Relaxed point defects in Na2AgAs (Cmcm)

Each is one defect in a periodic cell, named by the atoms that it adds and removes. Nearby atoms may have rearranged, and its site needn't be the most stable one. Unless it was free, the lattice is the bulk crystal's, which may come from another functional.

One Ag vacancy (Ag15As16Na32, net moment 1 μB), relaxed in r2SCAN+rVV10:
63
Lattice="8.7129 -7.3584 0 -8.7129 -7.3584 0 0 22.0753 -11.1214" pbc="T T T"
As 0 9.455 -9.78
Na -2.793 8.417 -9.748
Na 2.793 8.417 -9.748
Na -7.178 12.111 -9.749
Na -1.539 12.098 -9.74
Na 1.539 12.098 -9.74
Na 7.178 12.111 -9.749
As -4.357 13.159 -9.732
As 4.357 13.159 -9.732
Na -2.826 15.781 -9.727
Na 2.826 15.781 -9.727
As 0 16.819 -9.711
Ag 0 7.361 -8.453
Ag -4.363 11.036 -8.342
Ag 4.363 11.036 -8.342
Ag 0 14.701 -8.318
As 0 5.254 -7.005
Na -2.814 6.296 -6.968
Na 2.814 6.296 -6.968
Na -1.545 9.968 -6.966
Na 1.545 9.968 -6.966
Na -1.536 2.61 -6.945
Na 1.536 2.61 -6.945
Na -5.892 6.287 -6.948
Na 5.892 6.287 -6.948
As -4.361 8.917 -6.949
As 4.361 8.917 -6.949
As 0 12.589 -6.92
Ag -4.349 3.679 -5.561
Ag 4.349 3.679 -5.561
Ag 0 7.358 -5.604
Ag 0 0 -5.518
As 0 -5.231 -4.201
Na -1.545 -2.609 -4.156
Na 1.545 -2.609 -4.156
As -4.361 -1.558 -4.173
As 4.361 -1.558 -4.173
Na -5.892 1.072 -4.173
Na -2.814 1.063 -4.153
Na 2.814 1.063 -4.153
Na 5.892 1.072 -4.173
Na -1.536 4.749 -4.177
Na 1.536 4.749 -4.177
As 0 2.104 -4.116
Ag 0 -7.343 -2.803
Ag -4.363 -3.678 -2.779
Ag 4.363 -3.678 -2.779
Ag 0 -0.002 -2.669
As 0 -9.461 -1.411
Na -2.826 -8.423 -1.394
Na 2.826 -8.423 -1.394
As -4.357 -5.8 -1.39
As 4.357 -5.8 -1.39
Na -7.178 -4.752 -1.372
Na 7.178 -4.752 -1.372
Na -1.539 -4.739 -1.382
Na 1.539 -4.739 -1.382
Na -2.793 -1.058 -1.374
Na 2.793 -1.058 -1.374
As 0 -2.097 -1.341
Ag 0 -7.358 0
Ag -4.356 -3.679 0
Ag 4.356 -3.679 0
